Relaxed structures: Al2S2Se

In Al2S2Se, every Al atom was replaced by Ga or In. Each began in the structure of Al2S2Se, and the atoms and the lattice relaxed within its symmetry.

Ga2S2Se (P-3m1), unstable to distortion according to a learned potential, relaxed in PBE+D3(BJ):
{"group": "P-3m1", "cell": {"a": 3.68, "c": 9.585}, "sites": [["Ga", "2c", 0, 0, 0.2606], ["S", "2d", "1/3", "2/3", 0.8446], ["Se", "1b", 0, 0, 0.5]]}

Ga2S2Se (P-3m1), held on the lattice of Al2S2Se, relaxed in PBE+D3(BJ):
{"group": "P-3m1", "cell": {"a": 3.646, "c": 9.55}, "sites": [["Ga", "2c", 0, 0, 0.2597], ["S", "2d", "1/3", "2/3", 0.8475], ["Se", "1b", 0, 0, 0.5]]}
